Relaxed structures: P63/mmc Zr(10-10) on I4/mmm CaO2(001)

2 cells of Zr(10-10) on 3 of CaO2(001), with [1-210] along [100]; the film is strained by +1.1% and −4.5% in the plane and +1.3% along its normal. The learned potential PET-MAD placed the film on the substrate, for up to three pairs of terminations. DFT then relaxed up to 6 Å on each side of the interface, with the rest of the substrate held and the rest of the film rigid, and the same atoms of each slab alone.

The strained slab of P63/mmc Zr(10-10) alone (Zr20), relaxed in r2SCAN+rVV10:
20
Lattice="3.2731 0 0 0 9.8194 0 0 0 25.6" pbc="T T F"
Zr 1.68 4.07 6.658
Zr 1.68 8.979 6.658
Zr 0.044 1.614 7.63
Zr 0.044 6.524 7.63
Zr 0.043 4.068 9.488
Zr 0.043 8.978 9.488
Zr 1.68 1.612 10.472
Zr 1.68 6.522 10.472
Zr 1.683 4.066 12.327
Zr 1.683 8.976 12.327
Zr 0.047 1.611 13.274
Zr 0.047 6.521 13.274
Zr 0.034 4.071 15.136
Zr 0.034 8.98 15.136
Zr 1.672 1.616 16.076
Zr 1.672 6.526 16.076
Zr 1.666 4.07 17.908
Zr 1.666 8.98 17.908
Zr 0.03 1.617 18.854
Zr 0.03 6.526 18.854
